Relaxed structures from a DFT study of one Sn atom on free-standing monolayer 1H-MoS2 with Nb in place of one Mo

They can include metastable forms and reference structures, such as a clean host or a free molecule. Learned potentials proposed many of the starting structures, and made any amorphous part.

A slab (Mo26NbS54Sn, net moment 1 μB), relaxed in r2SCAN+rVV10:
82
Lattice="14.2758 8.2421 0 -14.2758 8.2421 0 0 0 17" pbc="T T F"
S -3.171 1.83 5.938
S -7.926 4.575 5.921
S -4.754 4.575 5.925
S -1.585 4.581 5.934
S 1.601 4.578 5.937
S 4.767 4.576 5.929
S -12.659 7.308 5.928
S -9.504 7.324 5.928
S -6.337 7.322 5.92
S -3.167 7.325 5.922
S 0.006 7.317 5.929
S 3.179 7.324 5.923
S 6.348 7.321 5.922
S 9.516 7.323 5.934
S -11.094 10.072 5.941
S -7.924 10.072 5.926
S -4.755 10.068 5.923
S -1.58 10.067 5.929
S 1.591 10.067 5.926
S 4.766 10.068 5.92
S 7.936 10.07 5.925
S -6.335 12.819 5.929
S -3.164 12.808 5.937
S 0.005 12.813 5.941
S 3.18 12.81 5.927
S 0.007 1.863 5.955
S -1.61 15.546 5.955
Mo -4.761 2.748 7.488
Mo -1.614 2.765 7.503
Mo 1.624 2.764 7.506
Mo -9.507 5.488 7.482
Mo -6.341 5.492 7.478
Mo -3.172 5.501 7.484
Mo 0.008 5.493 7.492
Mo 3.185 5.502 7.487
Mo 6.352 5.493 7.483
Nb -14.259 8.232 7.52
Mo -11.073 8.239 7.495
Mo -7.916 8.237 7.481
Mo -4.754 8.237 7.479
Mo -1.581 8.236 7.483
Mo 1.594 8.237 7.482
Mo 4.765 8.239 7.479
Mo 7.925 8.238 7.484
Mo 11.074 8.257 7.503
Mo -9.502 10.989 7.49
Mo -6.337 10.985 7.482
Mo -3.173 10.974 7.487
Mo 0.007 10.976 7.489
Mo 3.184 10.978 7.481
Mo 6.348 10.986 7.478
Mo -4.754 13.73 7.492
Mo -1.583 13.695 7.506
Mo 1.603 13.711 7.494
S -7.923 4.574 9.036
S -4.761 4.584 9.04
S -1.596 4.601 9.049
S 4.772 4.582 9.043
S -9.489 7.317 9.044
S -6.335 7.32 9.037
S -3.171 7.329 9.04
S 0.007 7.326 9.042
S 3.183 7.332 9.04
S 6.343 7.323 9.039
S 9.492 7.322 9.049
S -7.916 10.068 9.04
S -4.759 10.061 9.04
S -1.582 10.06 9.043
S 1.598 10.063 9.04
S 4.768 10.068 9.037
S 7.925 10.073 9.04
S -6.342 12.814 9.042
S 3.194 12.8 9.043
S -3.19 1.841 9.06
S 0 1.914 9.093
S 1.609 4.603 9.051
S -12.62 7.285 9.079
S 12.619 7.285 9.095
S -11.072 10.072 9.054
S -3.182 12.789 9.051
S 0.016 12.793 9.053
Sn -0.568 0.332 11.081

A slab (Mo26NbS54Sn, net moment 1 μB), relaxed in r2SCAN+rVV10:
82
Lattice="14.2758 8.2421 0 -14.2758 8.2421 0 0 0 17" pbc="T T F"
S -3.176 1.842 5.942
S 0.005 1.887 5.918
S 3.168 1.851 5.922
S -7.928 4.588 5.907
S -4.762 4.585 5.913
S -1.588 4.599 5.906
S 1.596 4.598 5.912
S 4.758 4.591 5.909
S 7.923 4.584 5.901
S -12.655 7.316 5.885
S -9.514 7.336 5.906
S -6.349 7.331 5.903
S -3.177 7.336 5.9
S 0.005 7.339 5.9
S 3.179 7.341 5.903
S 6.347 7.337 5.907
S 9.504 7.329 5.906
S 12.651 7.306 5.878
S -7.938 10.082 5.905
S -4.768 10.077 5.896
S -1.589 10.08 5.894
S 1.591 10.084 5.897
S 4.767 10.083 5.903
S 7.937 10.089 5.917
S -3.185 12.816 5.896
S 0 12.826 5.9
S 3.182 12.823 5.899
Mo -4.772 2.773 7.485
Mo -1.591 2.793 7.475
Mo 1.607 2.792 7.487
Mo 4.762 2.76 7.468
Mo -9.514 5.502 7.462
Mo -6.347 5.507 7.467
Mo -3.176 5.514 7.464
Mo 0.004 5.517 7.463
Mo 3.179 5.519 7.469
Mo 6.345 5.504 7.463
Mo 9.508 5.492 7.459
Mo -7.929 8.249 7.462
Mo 11.09 8.222 7.466
Mo -11.089 8.253 7.468
Mo -4.764 8.251 7.457
Mo -1.587 8.253 7.454
Mo 1.591 8.257 7.457
Mo 4.763 8.255 7.462
Mo 7.928 8.251 7.468
Mo -6.349 10.994 7.457
Mo -3.182 10.988 7.452
Mo -0.001 10.994 7.451
Mo 3.179 10.995 7.456
Mo 6.344 11 7.467
Mo -1.6 13.72 7.456
Mo 1.597 13.727 7.457
Nb -0.01 16.467 7.46
S 3.19 1.842 9.027
S -7.935 4.591 9.023
S -4.765 4.608 9.03
S -1.587 4.625 9.024
S 1.599 4.623 9.033
S 4.764 4.595 9.024
S 7.926 4.579 9.017
S -9.509 7.333 9.021
S -6.346 7.34 9.019
S -3.175 7.348 9.015
S 6.343 7.335 9.021
S 9.503 7.315 9.022
S 0.002 7.351 9.015
S 3.176 7.351 9.02
S -7.928 10.081 9.019
S -4.763 10.079 9.013
S -1.588 10.082 9.008
S 1.586 10.086 9.011
S 4.757 10.084 9.019
S 7.915 10.083 9.029
S 11.094 10.06 9.029
S -3.183 12.808 9.013
S 0 12.819 9.007
S 3.178 12.819 9.016
S -1.623 15.533 9.042
S 1.619 15.545 9.038
S 0.008 1.855 9.052
Sn -1.595 2.024 11.122

A slab (Mo26NbS54Sn, net moment 1 μB), relaxed in r2SCAN+rVV10:
82
Lattice="14.2758 8.2421 0 -14.2758 8.2421 0 0 0 17" pbc="T T F"
S -0.002 1.846 5.929
S -4.763 4.565 5.927
S -1.593 4.57 5.928
S 1.59 4.57 5.928
S 4.76 4.565 5.927
S -9.512 7.318 5.937
S -6.344 7.311 5.924
S -3.174 7.314 5.921
S -0.002 7.312 5.922
S 3.171 7.314 5.921
S 6.341 7.311 5.924
S 9.508 7.318 5.937
S -11.101 10.061 5.941
S -7.93 10.061 5.929
S -4.762 10.058 5.924
S -1.587 10.058 5.928
S 1.584 10.058 5.928
S 4.759 10.058 5.924
S 7.927 10.061 5.929
S 11.098 10.061 5.941
S -6.343 12.81 5.93
S -3.177 12.8 5.936
S -0.002 12.801 5.94
S 3.174 12.8 5.936
S 6.339 12.81 5.93
S -1.619 15.537 5.955
S 1.615 15.537 5.955
Mo -1.601 2.753 7.495
Mo 1.598 2.753 7.495
Mo -6.346 5.482 7.483
Mo -3.178 5.489 7.482
Mo -0.002 5.486 7.483
Mo 3.175 5.489 7.482
Mo 6.343 5.482 7.483
Mo -11.071 8.245 7.506
Mo -7.919 8.228 7.487
Mo -4.759 8.227 7.48
Mo -1.588 8.226 7.48
Mo 1.585 8.226 7.48
Mo 4.756 8.227 7.48
Mo 7.916 8.228 7.487
Mo 11.067 8.245 7.506
Mo -9.511 10.981 7.49
Mo -6.344 10.975 7.484
Mo -3.18 10.965 7.486
Mo -0.002 10.965 7.491
Mo 3.177 10.965 7.486
Mo 6.341 10.975 7.484
Mo 9.508 10.981 7.49
Mo -4.763 13.723 7.492
Mo -1.589 13.683 7.505
Mo 1.586 13.683 7.504
Mo 4.76 13.723 7.492
Nb -0.002 16.481 7.52
S -4.763 4.573 9.041
S -1.595 4.586 9.044
S 1.592 4.586 9.044
S 4.76 4.573 9.041
S -6.336 7.311 9.041
S -3.174 7.316 9.038
S -0.002 7.314 9.037
S 3.171 7.316 9.038
S 6.333 7.311 9.041
S -1.592 10.047 9.042
S 1.588 10.047 9.042
S -7.923 10.062 9.043
S -4.764 10.052 9.041
S 4.761 10.052 9.041
S 7.92 10.062 9.043
S -6.35 12.806 9.042
S 6.347 12.806 9.042
S 3.186 1.838 9.054
S -0.001 1.891 9.079
S -9.486 7.313 9.051
S 9.483 7.313 9.052
S 11.087 10.08 9.054
S -3.19 12.78 9.051
S -0.002 12.781 9.062
S 3.186 12.78 9.051
S -1.66 15.507 9.095
S 1.657 15.507 9.095
Sn -0.002 15.81 11.079

A slab (Mo26NbS54Sn, net moment 1 μB), relaxed in r2SCAN+rVV10:
82
Lattice="14.2758 8.2421 0 -14.2758 8.2421 0 0 0 17" pbc="T T F"
S 12.657 7.813 6.745
S 3.131 1.841 6.945
S -3.221 2.056 6.92
S 0.011 2.054 6.912
S -7.927 4.58 6.934
S 4.76 4.567 6.935
S 7.884 4.564 6.941
S -4.78 4.678 6.932
S -1.593 4.701 6.935
S 1.606 4.655 6.935
S -9.554 7.318 6.939
S -6.428 7.303 6.93
S 3.257 7.286 6.93
S 6.375 7.319 6.94
S -3.186 7.384 6.942
S 0.019 7.369 6.943
S 9.489 7.385 6.949
S -5.007 9.944 6.858
S 1.851 9.924 6.852
S 4.872 10.044 6.928
S -8.036 10.055 6.932
S 7.955 10.117 6.938
S -3.365 12.611 6.912
S 0.207 12.629 6.933
S 3.253 12.772 6.933
S -1.572 10.146 6.99
S 1.571 15.552 6.951
Nb 0.037 0.234 8.501
Mo 4.707 2.746 8.501
Mo -4.784 2.88 8.5
Mo -1.612 2.909 8.5
Mo 1.596 2.855 8.501
Mo -9.496 5.483 8.501
Mo -6.381 5.515 8.501
Mo 3.212 5.5 8.501
Mo 6.334 5.484 8.501
Mo 9.426 5.515 8.5
Mo -3.19 5.582 8.5
Mo 0.015 5.566 8.5
Mo -11.121 8.244 8.501
Mo -7.993 8.232 8.501
Mo -4.86 8.2 8.5
Mo 1.694 8.183 8.5
Mo 4.819 8.225 8.501
Mo -1.579 8.26 8.5
Mo 7.93 8.28 8.501
Mo 10.994 8.537 8.5
Mo 0.445 10.743 8.5
Mo -3.576 10.752 8.5
Mo -6.468 10.94 8.5
Mo 3.314 10.917 8.501
Mo 6.39 11.001 8.501
Mo -1.546 12.117 8.5
Mo 1.71 13.68 8.501
Sn -1.974 14.514 8.499
S -1.572 10.146 10.01
S 3.131 1.841 10.057
S -3.22 2.056 10.081
S 0.011 2.054 10.089
S -7.927 4.58 10.068
S 4.76 4.568 10.066
S 7.885 4.564 10.06
S -4.779 4.679 10.069
S -1.593 4.701 10.065
S 1.605 4.655 10.066
S -9.554 7.318 10.063
S -6.428 7.303 10.071
S 3.257 7.286 10.071
S 6.375 7.319 10.062
S -3.186 7.384 10.057
S 0.018 7.369 10.057
S 9.489 7.385 10.051
S -5.006 9.944 10.142
S 1.85 9.924 10.149
S 4.872 10.044 10.074
S -8.035 10.055 10.069
S 7.956 10.117 10.064
S -3.365 12.611 10.087
S 0.206 12.629 10.068
S 3.253 12.772 10.07
S 1.571 15.552 10.051
S 12.656 7.811 10.255

A slab (Mo26NbS54Sn, net moment 1 μB), relaxed in r2SCAN+rVV10:
82
Lattice="14.2758 8.2421 0 -14.2758 8.2421 0 0 0 17" pbc="T T F"
S 0.43 1.612 6.761
S 4.746 4.542 6.941
S 7.918 4.59 6.937
S -1.655 4.875 6.929
S 6.277 7.246 6.933
S -9.408 7.266 6.937
S -6.3 7.325 6.944
S 3.144 7.283 6.942
S 9.481 7.299 6.941
S -0.002 7.411 6.941
S -3.174 7.642 6.852
S 7.697 9.926 6.862
S -10.929 9.995 6.932
S 4.7 10.003 6.932
S 10.828 10.03 6.911
S -7.867 10.057 6.938
S 1.59 10.069 6.938
S -4.763 10.171 6.932
S -1.556 10.189 6.932
S 3.257 12.741 6.933
S -3.175 12.843 6.94
S 0.052 12.824 6.947
S 6.388 12.78 6.946
S 1.798 15.401 6.898
S -1.579 15.496 6.93
S 1.56 4.535 6.974
S -4.691 4.565 6.99
Sn -1.131 2.018 8.497
Mo 1.81 2.653 8.502
Mo -2.97 3.612 8.501
Mo -6.327 5.497 8.502
Mo 3.16 5.458 8.503
Mo 6.315 5.453 8.503
Mo 9.498 5.491 8.503
Mo 0.008 5.612 8.502
Mo -3.169 6.019 8.502
Mo -10.958 8.163 8.502
Mo -7.861 8.222 8.503
Mo 4.718 8.183 8.503
Mo 7.827 8.162 8.502
Mo 11.077 8.161 8.5
Mo 1.587 8.254 8.503
Mo -4.763 8.37 8.503
Mo -1.579 8.402 8.503
Mo 9.113 10.765 8.501
Mo 3.178 10.936 8.503
Mo 6.259 10.918 8.503
Mo -9.435 10.953 8.503
Mo -6.333 11.026 8.503
Mo -3.167 11.047 8.503
Mo 0.034 11.022 8.504
Mo 1.707 13.638 8.503
Mo -1.57 13.704 8.503
Mo 4.826 13.678 8.503
Nb 0.205 16.229 8.501
S 1.56 4.534 10.031
S -4.691 4.565 10.013
S 4.746 4.541 10.065
S 7.918 4.59 10.069
S -1.655 4.872 10.073
S 6.278 7.246 10.073
S -9.409 7.266 10.068
S -6.301 7.324 10.061
S 3.144 7.282 10.064
S 9.482 7.3 10.062
S -0.002 7.41 10.065
S 7.698 9.926 10.143
S -10.931 9.995 10.073
S 4.701 10.003 10.074
S 10.83 10.03 10.089
S -7.868 10.057 10.067
S 1.59 10.069 10.069
S -4.763 10.17 10.074
S -1.556 10.188 10.075
S 3.257 12.741 10.073
S -3.175 12.844 10.066
S 0.052 12.825 10.059
S 6.388 12.78 10.059
S 1.797 15.403 10.107
S -1.58 15.498 10.073
S 0.426 1.614 10.239
S -3.174 7.641 10.154

A slab (Mo26NbS54Sn, net moment 1 μB), relaxed in r2SCAN+rVV10:
82
Lattice="14.2758 8.2421 0 -14.2758 8.2421 0 0 0 17" pbc="T T F"
S 11.113 8.29 5.508
Mo 11.119 6.981 7.177
S 8.97 7.219 7.8
S -3.179 12.826 7.838
S -1.018 15.434 7.775
S 7.801 4.531 8.014
S 0.136 12.756 8.015
S 4.699 4.612 8.138
S -6.342 7.348 8.138
S -3.174 7.333 8.143
S 0 7.342 8.147
S -12.51 7.354 8.106
S 6.211 7.389 8.111
S -7.974 10.084 8.125
S -4.799 10.064 8.061
S -1.552 10.059 8.062
S 1.625 10.074 8.124
S 4.766 10.112 8.149
S 7.98 10.208 8.149
S 3.24 12.838 8.131
S 3.15 1.88 8.17
S -0.102 1.965 8.187
S -7.914 4.636 8.154
S -4.716 4.605 8.182
S -1.644 4.603 8.201
S 1.563 4.629 8.169
S -9.478 7.365 8.157
S 3.144 7.361 8.156
Sn 10.997 8.712 9.397
Mo 9.44 5.455 9.462
Mo -3.176 11.021 9.537
Mo -1.509 13.68 9.457
Mo 6.316 5.532 9.648
Mo 7.83 8.34 9.623
Mo -6.364 11.02 9.631
Mo 0.018 11.008 9.633
Mo 1.576 2.816 9.731
Mo 4.748 2.79 9.702
Mo -9.492 5.537 9.714
Mo -6.331 5.548 9.719
Mo -0.016 5.547 9.731
Mo 3.151 5.545 9.719
Nb -14.15 8.286 9.67
Mo -11.04 8.286 9.726
Mo -7.909 8.28 9.706
Mo -4.757 8.286 9.67
Mo -1.592 8.284 9.672
Mo 1.576 8.278 9.708
Mo 4.721 8.284 9.715
Mo 3.187 11.02 9.696
Mo 6.344 11.05 9.703
Mo 1.634 13.742 9.651
Mo -4.758 2.869 9.8
Mo -3.183 5.549 9.758
Mo -1.641 2.9 9.851
S 9.55 7.336 10.982
S 12.628 7.324 10.955
S -3.172 12.896 11.004
S 7.958 4.635 11.15
S -0.02 12.866 11.148
S 4.768 4.629 11.247
S 6.35 7.359 11.23
S -7.91 10.132 11.24
S 1.569 10.127 11.24
S -4.723 10.162 11.166
S -1.627 10.16 11.167
S 3.18 12.849 11.247
S -0.001 1.883 11.31
S 3.177 1.887 11.277
S -7.921 4.623 11.273
S 1.579 4.635 11.289
S -4.785 4.662 11.338
S -12.621 7.312 11.27
S -9.473 7.366 11.283
S -6.319 7.393 11.261
S -3.177 7.422 11.261
S -0.022 7.399 11.264
S 3.151 7.372 11.282
S 4.758 10.122 11.267
S 7.906 10.106 11.257
S -1.578 4.694 11.358
S -3.191 2.058 11.492

A slab (Mo26NbS54Sn, net moment 1 μB), relaxed in r2SCAN+rVV10:
82
Lattice="14.2758 8.2421 0 -14.2758 8.2421 0 0 0 17" pbc="T T F"
S 11.161 10.026 5.499
Sn 11.254 9.979 7.699
S 3.169 1.838 8.344
S -0.026 1.882 8.326
S -7.925 4.576 8.336
S -12.67 7.314 8.325
S -9.511 7.325 8.335
S -6.336 7.318 8.342
S 3.182 7.338 8.348
S 12.636 7.316 8.326
S -7.934 10.067 8.345
S 1.591 10.079 8.346
S 4.772 10.071 8.34
S -0.007 12.819 8.346
S 3.177 12.816 8.335
S -4.726 4.554 8.352
S -1.588 4.609 8.352
S 1.596 4.606 8.35
S 4.762 4.585 8.35
S -3.169 7.313 8.362
S 0.006 7.34 8.353
S 6.359 7.33 8.36
S 9.493 7.309 8.352
S -4.764 10.06 8.35
S -1.59 10.067 8.352
S 7.975 10.061 8.354
S -6.352 12.808 8.353
S -3.19 12.797 8.353
Nb -0.022 0.012 9.903
Mo -4.73 2.739 9.925
Mo 4.756 2.748 9.901
Mo -1.591 2.816 9.938
Mo 1.589 2.773 9.899
Mo -9.512 5.492 9.891
Mo -6.334 5.481 9.894
Mo -3.167 5.476 9.923
Mo 0.006 5.515 9.915
Mo 3.181 5.511 9.907
Mo 6.347 5.49 9.911
Mo -11.091 8.244 9.894
Mo -7.927 8.23 9.897
Mo -4.761 8.232 9.907
Mo -1.581 8.242 9.912
Mo 4.768 8.249 9.905
Mo 7.952 8.246 9.921
Mo 11.047 8.205 9.939
Mo 1.596 8.252 9.906
Mo -6.35 10.976 9.907
Mo -3.182 10.973 9.909
Mo -0.001 10.99 9.902
Mo 3.186 10.991 9.896
Mo 6.363 10.988 9.893
Mo -4.773 13.72 9.917
Mo -1.606 13.719 9.902
Mo 1.591 13.724 9.895
S -3.156 1.821 11.439
S -7.926 4.575 11.447
S 3.167 1.834 11.45
S 0.002 1.882 11.488
S -4.769 4.556 11.477
S -1.568 4.604 11.501
S 1.598 4.594 11.462
S 4.758 4.577 11.463
S -12.665 7.312 11.465
S -9.514 7.321 11.451
S -6.348 7.31 11.457
S -3.173 7.323 11.466
S 0.013 7.344 11.47
S 3.182 7.34 11.465
S 6.348 7.328 11.464
S 9.502 7.298 11.501
S -7.94 10.06 11.457
S -4.767 10.059 11.467
S -1.584 10.074 11.465
S 1.596 10.086 11.457
S 4.774 10.083 11.455
S 7.949 10.093 11.473
S -6.356 12.801 11.47
S -3.18 12.801 11.465
S -0.003 12.822 11.452
S 3.18 12.82 11.451
S -1.625 15.539 11.491

A slab (Mo26NbS54Sn, net moment 1 μB), relaxed in r2SCAN+rVV10:
82
Lattice="14.2758 8.2421 0 -14.2758 8.2421 0 0 0 17" pbc="T T F"
S 0.429 1.608 6.745
S 4.776 4.527 6.937
S 1.644 4.565 6.949
S -1.68 4.841 6.912
S 6.255 7.234 6.927
S -9.415 7.262 6.934
S -6.295 7.3 6.942
S 3.144 7.295 6.939
S 9.427 7.272 6.931
S 12.675 7.338 6.95
S 0.003 7.365 6.94
S -3.168 7.597 6.858
S 7.662 9.911 6.852
S -10.892 9.994 6.919
S -7.841 10.033 6.931
S 4.674 10.012 6.929
S 10.827 9.982 6.932
S -4.744 10.148 6.929
S 1.568 10.069 6.934
S -1.558 10.165 6.931
S -6.353 12.808 6.932
S -3.168 12.848 6.938
S 0.022 12.843 6.943
S 3.222 12.757 6.934
S 6.365 12.775 6.943
S 1.766 15.439 6.911
S -4.71 4.521 6.99
Sn -0.727 2.686 8.5
Mo 1.889 2.685 8.5
Mo -3.017 3.513 8.5
Mo 6.324 5.441 8.5
Mo -6.34 5.471 8.5
Mo 3.198 5.468 8.5
Mo 0.055 5.554 8.5
Mo -3.183 5.954 8.5
Mo 7.79 8.146 8.5
Mo -10.957 8.175 8.5
Mo -7.854 8.204 8.5
Mo 1.575 8.248 8.5
Mo 4.706 8.189 8.5
Mo 10.985 8.154 8.5
Mo -4.751 8.342 8.5
Mo -1.574 8.364 8.5
Mo 9.074 10.718 8.5
Mo -9.396 10.936 8.5
Mo 3.15 10.944 8.5
Mo 6.232 10.917 8.5
Mo -6.316 11.002 8.5
Mo -3.158 11.04 8.5
Mo 0.017 11.026 8.5
Mo -4.786 13.715 8.5
Mo -1.583 13.742 8.5
Mo 1.667 13.666 8.5
Mo 4.806 13.679 8.5
Nb 0.178 16.326 8.5
S -4.71 4.522 10.01
S 12.675 7.338 10.05
S 4.776 4.527 10.063
S 1.644 4.565 10.051
S -1.68 4.842 10.087
S 6.255 7.234 10.073
S -9.415 7.262 10.065
S -6.295 7.301 10.057
S 3.144 7.295 10.061
S 9.427 7.272 10.068
S 0.003 7.365 10.059
S -3.168 7.597 10.142
S 7.662 9.911 10.148
S -10.892 9.994 10.08
S -7.841 10.033 10.068
S 4.674 10.012 10.07
S 10.827 9.982 10.067
S -4.744 10.148 10.07
S 1.568 10.069 10.065
S -1.557 10.165 10.068
S -6.353 12.808 10.067
S -3.168 12.848 10.062
S 0.022 12.843 10.056
S 3.222 12.757 10.065
S 6.365 12.775 10.057
S 1.766 15.439 10.088
S 0.429 1.608 10.255

A slab (Mo26NbS54Sn, net moment 1 μB), relaxed in r2SCAN+rVV10:
82
Lattice="14.2758 8.2421 0 -14.2758 8.2421 0 0 0 17" pbc="T T F"
S -3.164 2.291 6.646
S -1.252 15.323 6.649
S 3.182 1.842 6.9
S 0.007 1.878 6.895
S -7.928 4.582 6.898
S 1.606 4.595 6.894
S 4.761 4.58 6.916
S -4.792 4.661 6.893
S -1.55 4.685 6.884
S 9.31 7.201 6.939
S -12.577 7.296 6.88
S -9.486 7.324 6.894
S 3.173 7.323 6.902
S 6.306 7.321 6.935
S -6.343 7.357 6.892
S -3.171 7.366 6.89
S 0.014 7.356 6.893
S -7.94 10.075 6.905
S -4.763 10.081 6.916
S -1.583 10.073 6.906
S 1.616 10.06 6.896
S 4.771 10.067 6.91
S 7.92 10.072 6.945
S 0.048 12.75 6.909
S -6.365 12.787 6.941
S 3.207 12.799 6.893
S -3.183 12.797 6.96
Mo 11.23 8.344 7.131
Mo -1.585 2.867 8.432
Mo -3.17 5.552 8.445
Nb -14.2 8.202 8.448
Mo 4.754 2.746 8.467
Mo -4.782 2.838 8.458
Mo 1.6 2.77 8.454
Mo -9.501 5.492 8.456
Mo -6.36 5.541 8.452
Mo 0.028 5.537 8.451
Mo 3.172 5.501 8.466
Mo 6.325 5.483 8.491
Mo -11.05 8.246 8.454
Mo -7.923 8.247 8.459
Mo 1.6 8.244 8.459
Mo 4.732 8.237 8.474
Mo 7.838 8.247 8.531
Mo -4.757 8.254 8.461
Mo -1.58 8.252 8.457
Mo 0.034 10.947 8.459
Mo -6.368 10.963 8.479
Mo -3.168 10.969 8.481
Mo 3.194 10.981 8.461
Mo 6.344 11.004 8.47
Mo -4.798 13.645 8.544
Mo -1.533 13.648 8.483
Mo 1.638 13.698 8.453
Sn 11.146 8.243 9.71
S 3.168 1.835 10.017
S -0.013 1.868 9.996
S -7.927 4.597 10.021
S 1.591 4.589 10.021
S 4.737 4.568 10.033
S -4.786 4.667 10.001
S -1.557 4.669 10
S -12.581 7.296 10.024
S -9.49 7.322 10.017
S -6.344 7.35 10.021
S 0.012 7.348 10.017
S 3.156 7.322 10.03
S -3.168 7.351 10.018
S -7.952 10.057 10.031
S -4.762 10.059 10.034
S -1.568 10.057 10.027
S 1.616 10.058 10.022
S 4.763 10.079 10.029
S 7.931 10.111 10.023
S 0.069 12.741 10.012
S -3.149 12.778 10.043
S 3.206 12.805 10.02
S 6.256 7.318 10.055
S -6.402 12.743 10.061
S -3.18 2.305 10.288
S 9.153 7.118 10.341
S -1.202 15.291 10.354
